Relaxed structures: P21/c As2Se3(010) on Pca21 HfO2(110)

2 cells of As2Se3(010) on 3 of HfO2(110), with [100] along [1-11]; the film is strained by +2.7% and +2.0% in the plane and −1.1% along its normal. The learned potential PET-MAD placed the film on the substrate, for up to three pairs of terminations. DFT then relaxed up to 6 Å on each side of the interface, with the rest of the substrate held and the rest of the film rigid, and the same atoms of each slab alone.

The strained slab of P21/c As2Se3(010) alone (40 As and 60 Se atoms), relaxed in r2SCAN+rVV10:
100
Lattice="5.0371 7.2403 0 -10.0742 7.2403 0 0 0 36" pbc="T T F"
Se -7.736 6.583 6.583
Se -5.217 10.203 6.583
Se -2.143 2.601 6.742
Se 0.376 6.221 6.742
As -5.471 6.868 7.407
As -2.952 10.488 7.407
As -2.637 4.845 7.545
As -0.119 8.465 7.545
Se 1.436 2.968 7.602
Se 3.954 6.588 7.602
Se -4.863 4.762 8.559
Se -2.344 8.382 8.559
As -8.943 6.671 8.656
As -6.424 10.29 8.656
As -1.654 1.418 8.768
As 0.864 5.037 8.768
Se -5.964 8.036 9.443
Se -3.445 11.656 9.443
Se -1.423 4.779 9.619
Se 1.095 8.399 9.618
Se 1.321 2.437 11.491
Se 3.84 6.058 11.491
Se -4.199 6.383 11.749
Se -1.681 10.003 11.749
As -0.951 2.145 12.36
As 1.567 5.765 12.36
As -3.762 4.138 12.548
As -1.244 7.758 12.548
Se -7.811 6.037 12.577
Se -5.292 9.657 12.577
Se -1.523 4.222 13.556
Se 0.996 7.842 13.556
As -7.536 9.574 13.578
As -5.017 13.194 13.578
As -4.733 7.575 13.77
As -2.215 11.195 13.77
Se -0.406 0.957 14.381
Se 2.112 4.577 14.381
Se -4.978 4.251 14.637
Se -2.459 7.871 14.637
Se -7.838 6.513 16.417
Se -5.319 10.134 16.417
Se -2.328 2.579 16.688
Se 0.191 6.199 16.688
As -5.568 6.813 17.281
As -3.049 10.433 17.281
Se 1.299 2.926 17.502
As -2.763 4.827 17.484
Se 3.818 6.546 17.502
As -0.245 8.447 17.484
Se -5.008 4.739 18.484
As -9.049 6.631 18.506
Se -2.49 8.36 18.484
As -6.53 10.252 18.506
As -1.79 1.378 18.705
As 0.729 4.998 18.705
Se -6.105 8.005 19.305
Se -3.587 11.625 19.305
Se -1.544 4.707 19.571
Se 0.975 8.327 19.571
Se 1.321 2.437 21.367
Se 3.84 6.058 21.367
Se -4.199 6.383 21.625
Se -1.681 10.003 21.625
As -0.951 2.145 22.235
As 1.567 5.765 22.235
As -3.762 4.138 22.424
As -1.244 7.758 22.424
Se -7.811 6.037 22.453
Se -5.292 9.657 22.453
Se -1.523 4.222 23.432
Se 0.996 7.842 23.432
As -7.536 9.574 23.454
As -5.017 13.194 23.454
As -4.733 7.575 23.645
As -2.215 11.195 23.645
Se -0.406 0.957 24.256
Se 2.112 4.577 24.256
Se -4.978 4.251 24.513
Se -2.459 7.871 24.513
Se -7.711 6.553 26.396
Se -5.193 10.173 26.396
Se -2.198 2.595 26.551
Se 0.32 6.216 26.551
As -5.431 6.841 27.262
As -2.913 10.461 27.262
As -2.638 4.855 27.359
As -0.119 8.475 27.359
Se 1.43 2.931 27.491
Se 3.949 6.551 27.491
Se -4.86 4.76 28.407
Se -2.342 8.38 28.407
As -8.917 6.645 28.474
As -6.399 10.265 28.474
As -1.684 1.443 28.593
As 0.834 5.063 28.593
Se -5.948 8.014 29.291
Se -3.429 11.634 29.291
Se -1.432 4.739 29.423
Se 1.086 8.359 29.423

The interface (40 As, 60 Hf, 120 O and 60 Se atoms), relaxed in r2SCAN+rVV10:
280
Lattice="5.0371 7.2403 0 -10.0742 7.2403 0 0 0 56" pbc="T T F"
O -7.279 5.448 6.689
O -2.242 5.448 6.689
O 2.795 5.448 6.689
Hf -2.696 3.586 7.455
Hf 2.341 3.586 7.455
Hf -2.696 10.826 7.455
O -1.235 1.599 7.573
Hf -7.48 7.216 7.622
Hf -2.443 7.216 7.622
Hf 2.594 7.216 7.622
O -6.272 8.839 7.573
O -1.235 8.839 7.573
O -8.729 8.886 7.575
O -3.692 8.886 7.575
O 1.345 8.886 7.575
O -4.464 4.338 7.734
O 0.573 4.338 7.734
O -4.464 11.579 7.734
O -8.838 6.777 9.076
O -3.801 6.777 9.076
O 1.236 6.777 9.076
Hf 0.006 1.331 9.198
O -1.897 4.017 9.16
O -6.289 6.713 9.229
O -1.252 6.713 9.229
O 3.785 6.713 9.229
Hf -5.031 8.572 9.198
Hf 0.006 8.572 9.198
O -6.934 11.258 9.16
O -1.897 11.258 9.16
Hf -5.033 5.002 9.516
Hf 0.004 5.002 9.516
Hf -5.033 12.242 9.516
O 0.665 3.06 10.037
O -4.372 10.3 10.037
O 0.665 10.3 10.037
O -1.849 1.602 10.392
O -6.886 8.843 10.392
O -1.849 8.843 10.392
Hf -7.582 6.926 10.974
Hf -2.545 6.926 10.974
Hf 2.492 6.926 10.974
Hf -2.531 3.368 11.105
Hf -7.568 10.608 11.105
Hf -2.531 10.608 11.105
O -3.771 5.207 11.228
O 1.266 5.207 11.228
O -3.771 12.447 11.228
O -6.296 5.075 11.33
O -1.259 5.075 11.33
O -9.385 7.936 11.281
O -4.348 7.936 11.281
O 0.689 7.936 11.281
O -6.296 12.315 11.33
O -3.776 3.036 12.743
O 1.261 3.036 12.743
O -3.776 10.276 12.743
O -6.862 7.435 12.778
O -1.824 7.435 12.778
O 3.213 7.435 12.778
O -1.258 2.921 12.853
O -6.295 10.162 12.853
O -1.258 10.162 12.853
Hf -5.034 4.745 12.999
Hf 0.003 4.745 12.999
Hf -5.034 11.985 12.999
Hf 0.003 1.247 13.126
Hf -5.034 8.488 13.126
Hf 0.003 8.488 13.126
O -4.343 6.545 13.633
O 0.694 6.545 13.633
O -4.343 13.785 13.633
O -6.862 5.05 14.065
O -1.824 5.05 14.065
O 3.213 5.05 14.065
Hf -2.515 3.107 14.571
Hf -7.553 10.348 14.571
Hf -2.515 10.348 14.571
Hf -7.553 6.85 14.699
Hf -2.515 6.85 14.699
Hf 2.522 6.85 14.699
O -8.813 8.674 14.844
O -3.776 8.674 14.844
O 1.261 8.674 14.844
O -4.343 4.16 14.919
O 0.694 4.16 14.919
O -4.343 11.401 14.919
O -1.258 1.319 14.955
O -6.295 8.559 14.955
O -1.258 8.559 14.955
O -1.824 3.668 16.395
O -8.813 6.509 16.36
O -3.776 6.509 16.36
O 1.261 6.509 16.36
O -6.862 10.908 16.395
O -1.824 10.908 16.395
O -6.295 6.394 16.47
O -1.258 6.394 16.47
O 3.779 6.394 16.47
Hf 0.003 0.978 16.616
Hf -5.034 8.218 16.616
Hf 0.003 8.218 16.616
Hf -5.034 4.721 16.744
Hf 0.003 4.721 16.744
Hf -5.034 11.961 16.744
O 0.694 2.778 17.25
O -4.343 10.018 17.25
O 0.694 10.018 17.25
O -6.862 8.524 17.682
O -1.824 8.524 17.682
O 3.213 8.524 17.682
Hf -7.553 6.581 18.188
Hf -2.515 6.581 18.188
Hf 2.522 6.581 18.188
Hf -2.515 3.083 18.316
Hf -7.553 10.323 18.316
Hf -2.515 10.323 18.316
O -3.776 4.907 18.462
O 1.261 4.907 18.462
O -9.38 7.634 18.537
O -4.343 7.634 18.537
O 0.694 7.634 18.537
O -3.776 12.147 18.462
O -6.295 4.792 18.572
O -1.258 4.792 18.572
O -6.295 12.032 18.572
O -3.772 2.741 19.972
O 1.253 2.729 19.983
O -1.847 7.148 20.021
O -6.882 7.152 20.031
O 3.195 7.15 20.032
O -3.78 9.979 19.972
O -1.253 2.618 20.104
O -6.294 9.857 20.078
O -1.255 9.864 20.074
Hf -5.039 4.446 20.208
Hf -0.002 4.441 20.219
Hf -5.048 11.696 20.211
Hf -5.055 8.174 20.341
Hf -0.015 8.179 20.325
Hf -0.008 0.92 20.352
O -4.384 6.233 20.895
O 0.635 6.234 20.915
O -4.383 13.476 20.906
O 3.151 4.756 21.215
O -1.857 12.001 21.244
O -1.851 4.761 21.26
Hf -2.498 2.835 21.844
Hf -7.553 10.063 21.817
Hf -2.512 10.075 21.815
Hf -2.53 6.514 22.01
Hf 2.514 6.492 22.029
O -4.389 3.806 22.138
Hf -7.519 6.503 22.055
O -8.804 8.346 22.13
O -3.764 8.348 22.093
O 1.276 8.361 22.051
O -4.415 11.037 22.133
O 0.643 3.819 22.182
O -6.293 8.292 22.241
O -1.275 8.31 22.198
O -1.273 1.042 22.259
O -6.952 10.75 23.548
O -1.878 3.53 23.598
O -3.781 6.123 23.636
O 3.821 6.13 23.634
Hf 0.072 7.882 23.643
O -1.883 10.737 23.558
O -3.779 13.347 23.622
Hf 0.055 0.453 23.699
O -6.236 6.186 23.705
O -1.231 6.229 23.66
O 1.245 6.231 23.689
Hf -4.949 7.817 23.716
Hf -5.162 4.321 23.872
Hf -0.187 4.489 23.851
Hf -5.153 11.479 23.881
O -4.714 9.625 24.536
O 0.42 9.608 24.526
O 0.298 2.336 24.713
Se -3.117 7.472 26.236
Se -7.334 10.177 26.4
Se -4.978 13.825 26.436
As 0.352 2.452 26.556
As -2.823 5.069 26.564
Se -0.888 10.918 26.646
Se -0.351 4.935 26.71
As 2.741 6.465 27.073
As -0.045 8.665 27.102
Se -6.56 6.898 27.589
Se -4.16 10.531 27.759
Se 2.241 8.698 28.014
As -3.517 8.327 28.499
As -5.828 4.869 28.725
As -8.809 6.854 28.737
As -6.513 10.294 28.655
Se -3.387 4.989 28.919
Se 3.073 5.383 29.195
Se -1.18 8.495 29.233
Se 0.795 1.752 29.336
Se -6.722 7.31 31.337
Se -4.204 10.931 31.337
Se -1.202 3.365 31.595
Se 1.317 6.985 31.595
As -4.449 7.602 32.205
As -1.931 11.223 32.205
Se -0.109 0.09 32.423
Se 2.41 3.711 32.423
As -1.638 5.609 32.394
As 0.88 9.23 32.394
Se -3.878 5.526 33.402
As -7.939 7.414 33.424
Se -1.359 9.146 33.402
As -5.421 11.034 33.424
As -0.668 2.172 33.616
As 1.851 5.793 33.616
Se -4.994 8.79 34.227
Se -2.476 12.411 34.227
Se -0.423 5.497 34.483
Se 2.096 9.117 34.483
Se -7.637 10.475 36.263
Se -5.118 14.095 36.263
Se -3.073 7.169 36.534
Se -0.555 10.789 36.534
As 0.167 2.935 37.127
As 2.685 6.555 37.127
As -2.638 4.921 37.33
Se -6.7 6.821 37.348
As -0.119 8.541 37.33
Se -4.181 10.442 37.348
Se -0.393 5.008 38.33
Se 2.126 8.629 38.33
As -8.945 6.736 38.352
As -6.426 10.357 38.352
As -6.129 4.75 38.551
As -3.611 8.37 38.551
Se 0.705 1.743 39.15
Se 3.223 5.363 39.15
Se -3.857 5.041 39.417
Se -1.338 8.661 39.417
Se -6.722 7.31 41.212
Se -4.204 10.931 41.212
Se -1.202 3.365 41.47
Se 1.317 6.985 41.47
As -4.449 7.602 42.081
As -1.931 11.223 42.081
Se -0.109 0.09 42.299
Se 2.41 3.711 42.299
As -1.638 5.609 42.27
As 0.88 9.23 42.27
Se -3.878 5.526 43.278
As -7.939 7.414 43.3
Se -1.359 9.146 43.278
As -5.421 11.034 43.3
As -0.668 2.172 43.491
As 1.851 5.793 43.491
Se -4.994 8.79 44.102
Se -2.476 12.411 44.102
Se -0.423 5.497 44.359
Se 2.096 9.117 44.359
Se -7.764 10.435 46.242
Se -5.245 14.056 46.242
Se -3.202 7.152 46.396
Se -0.684 10.772 46.396
As 0.03 2.907 47.108
As 2.549 6.527 47.108
As -2.763 4.893 47.205
As -0.245 8.513 47.205
Se -6.831 6.817 47.337
Se -4.313 10.437 47.337
Se -0.541 4.987 48.253
As -9.076 6.723 48.319
Se 1.978 8.607 48.253
As -6.558 10.343 48.319
As -6.235 4.685 48.439
As -3.716 8.305 48.439
Se 0.547 1.734 49.137
Se 3.065 5.354 49.137
Se -3.969 5.008 49.269
Se -1.45 8.629 49.269
